Relaxed crystal structures

HgCd2BeTe4 (P-42m), relaxed in r2SCAN+rVV10:
{"group": "P-42m", "cell": {"a": 6.497, "c": 5.676}, "sites": [["Hg", "1a", 0, 0, 0], ["Cd", "2e", 0.5, 0, 0], ["Be", "1c", 0, 0, 0.5], ["Te", "4n", 0.2498, 0.2498, 0.3066]]}

HgCd2BeTe4 (Pc), relaxed in r2SCAN+rVV10:
{"group": "Pn", "cell": {"a": 8.853, "b": 7.664, "c": 7.317, "beta": 89.95}, "sites": [["Hg", "2a", 0.252, 0.328, 0], ["Cd", "2a", 0.747, 0.328, -0.0025], ["Cd", "2a", -0.0005, 0.8452, 0.9924], ["Be", "2a", -0.0013, 0.1718, 0.4917], ["Te", "2a", 0.9989, 0.1766, 0.8268], ["Te", "2a", -0.0001, 0.8724, 0.3779], ["Te", "2a", 0.227, 0.3214, 0.3838], ["Te", "2a", 0.7713, 0.321, 0.3813]]}

HgCd2BeTe4 (P3), relaxed in r2SCAN+rVV10:
{"group": "P3", "cell": {"a": 7.944, "c": 36.799}, "sites": [["Cd", "3d", 0.666, -0.0147, 0], ["Te", "1a", 0, 0, 0.03], ["Te", "1b", "1/3", "2/3", 0.0304], ["Te", "1c", "2/3", "1/3", 0.0234], ["Cd", "1a", 0, 0, 0.1068], ["Cd", "1b", "1/3", "2/3", 0.1072], ["Cd", "1c", "2/3", "1/3", 0.1], ["Te", "3d", 0.3388, 0.0057, 0.1307], ["Hg", "3d", 0.3378, 0.0045, 0.2073], ["Te", "3d", 0.6668, -0.0028, 0.2337], ["Hg", "3d", 0.6683, 0, 0.3101], ["Te", "1a", 0, 0, 0.3373], ["Te", "1b", "1/3", "2/3", 0.3362], ["Te", "1c", "2/3", "1/3", 0.3361], ["Cd", "1a", 0, 0, 0.4139], ["Hg", "1b", "1/3", "2/3", 0.4123], ["Hg", "1c", "2/3", "1/3", 0.4124], ["Te", "3d", 0.3341, -0.0002, 0.4394], ["Cd", "3d", 0.3362, -0.0012, 0.5158], ["Te", "3d", 0.6715, 0.0015, 0.542], ["Cd", "3d", 0.6835, 0.0046, 0.6185], ["Te", "1a", 0, 0, 0.6527], ["Te", "1b", "1/3", "2/3", 0.6376], ["Te", "1c", "2/3", "1/3", 0.6422], ["Cd", "1a", 0, 0, 0.7324], ["Cd", "1b", "1/3", "2/3", 0.712], ["Cd", "1c", "2/3", "1/3", 0.7179], ["Te", "3d", 0.3551, -0.0095, 0.7473], ["Be", "1a", 0, 0, 0.8275], ["Be", "3d", 0.4626, -0.008, 0.8116], ["Te", "1b", "1/3", "2/3", 0.8358], ["Te", "3d", 0.8092, 0.1481, 0.8359], ["Be", "1b", "1/3", "2/3", 0.904], ["Be", "3d", 0.8258, 0.1627, 0.9037], ["Te", "1c", "2/3", "1/3", 0.924], ["Te", "3d", 0.1663, 0.8322, 0.9265]]}

HgCd2BeTe4 (P21), relaxed in r2SCAN+rVV10:
{"group": "P2_1", "cell": {"a": 8.892, "b": 7.256, "c": 7.69, "beta": 89.96}, "sites": [["Be", "2a", 0.1153, 0.02, 0.0776], ["Cd", "2a", 0.6356, 0.0248, 0.0786], ["Cd", "2a", 0.8818, 0.0226, 0.5997], ["Hg", "2a", 0.3534, 1.0249, 0.5904], ["Te", "2a", 0.0994, 0.3642, 0.0662], ["Te", "2a", 0.6497, 0.4138, 0.0601], ["Te", "2a", 0.8841, 0.4092, 0.6225], ["Te", "2a", 0.3778, 0.4105, 0.5733]]}

HgCd2BeTe4 (I-4), relaxed in r2SCAN+rVV10:
{"group": "I-4", "cell": {"a": 6.307, "c": 12.482}, "sites": [["Be", "2a", 0, 0, 0], ["Cd", "2b", 0, 0, 0.5], ["Hg", "2c", 0, 0.5, 0.25], ["Cd", "2d", 0, 0.5, 0.75], ["Te", "8g", 0.2255, 0.224, 0.1138]]}

HgCd2BeTe4 (P21), relaxed in r2SCAN+rVV10:
{"group": "P2_1", "cell": {"a": 44.223, "b": 7.314, "c": 7.675, "beta": 89.98}, "sites": [["Hg", "2a", 0.0005, 0.007, 0.3277], ["Cd", "2a", 0.2003, 0.0016, 0.3289], ["Cd", "2a", 0.4004, 0.0019, 0.3284], ["Cd", "2a", 0.6005, 0.0018, 0.328], ["Cd", "2a", 0.8005, 0.0022, 0.3279], ["Hg", "2a", 0.0994, 0.007, 0.3276], ["Cd", "2a", 0.2994, 0.0016, 0.3285], ["Cd", "2a", 0.4996, 0.0019, 0.3282], ["Cd", "2a", 0.6997, 0.0015, 0.3277], ["Hg", "2a", 0.8995, 0.0063, 0.3277], ["Hg", "2a", 0.9501, 1, 0.8466], ["Hg", "2a", 0.15, 0.9995, 0.8458], ["Cd", "2a", 0.3499, 0.9974, 0.8443], ["Cd", "2a", 0.55, 0.9977, 0.8439], ["Cd", "2a", 0.7502, 0.9973, 0.8434], ["Be", "2a", 0.0501, 0.9979, 0.8282], ["Be", "2a", 0.2499, 0.9968, 0.8293], ["Be", "2a", 0.45, 0.9969, 0.8286], ["Be", "2a", 0.6501, 0.9967, 0.8282], ["Be", "2a", 0.8501, 0.9967, 0.8279], ["Te", "2a", 0.05, 0.3328, 0.8223], ["Te", "2a", 0.2499, 0.3323, 0.8248], ["Te", "2a", 0.45, 0.3327, 0.8242], ["Te", "2a", 0.6501, 0.3324, 0.8238], ["Te", "2a", 0.8501, 0.3319, 0.8226], ["Te", "2a", 0.15, 0.3855, 0.8727], ["Te", "2a", 0.3499, 0.3833, 0.8721], ["Te", "2a", 0.55, 0.3835, 0.8717], ["Te", "2a", 0.7501, 0.3831, 0.8713], ["Te", "2a", 0.95, 0.3859, 0.8731], ["Te", "2a", 0.9954, 0.3901, 0.3217], ["Te", "2a", 0.1953, 0.3856, 0.3224], ["Te", "2a", 0.3955, 0.3862, 0.3219], ["Te", "2a", 0.5956, 0.3862, 0.3215], ["Te", "2a", 0.7955, 0.386, 0.3214], ["Te", "2a", 0.1042, 0.3899, 0.3216], ["Te", "2a", 0.3044, 0.3859, 0.3221], ["Te", "2a", 0.5045, 0.3863, 0.3217], ["Te", "2a", 0.7046, 0.3859, 0.3214], ["Te", "2a", 0.9044, 0.3896, 0.3217]]}

HgCd2BeTe4 (Cmc21), relaxed in r2SCAN+rVV10:
{"group": "Cmc2_1", "cell": {"a": 8.835, "b": 15.358, "c": 7.336}, "sites": [["Be", "4a", 0, 0.3333, 0], ["Hg", "4a", 0, 0.8298, 0.0092], ["Cd", "8b", 0.256, 0.0857, 0.0071], ["Te", "4a", 0, 0.3332, 0.3337], ["Te", "4a", 0, 0.8188, 0.3927], ["Te", "8b", 0.272, 0.0897, 0.3906]]}

HgCd2BeTe4 (Pmc21), relaxed in r2SCAN+rVV10:
{"group": "Pmc2_1", "cell": {"a": 8.87, "b": 7.679, "c": 14.572}, "sites": [["Be", "2a", 0, 0.6637, 0], ["Hg", "2b", 0.5, 0.6747, -0.0011], ["Cd", "4c", 0.2498, 0.1609, 0], ["Te", "2a", 0, 0.662, 0.17], ["Te", "2b", 0.5, 0.6989, 0.1936], ["Te", "4c", 0.276, 0.1525, 0.1919], ["Be", "2b", 0.5, -0.0009, 0.2481], ["Hg", "2a", 0, -0.0007, 0.2503], ["Cd", "4c", 0.2511, 0.5003, 0.2513], ["Te", "2b", 0.5, -0.0075, 0.4151], ["Te", "2a", 0, 0.0355, 0.4438], ["Te", "4c", 0.2258, 0.4895, 0.4439]]}
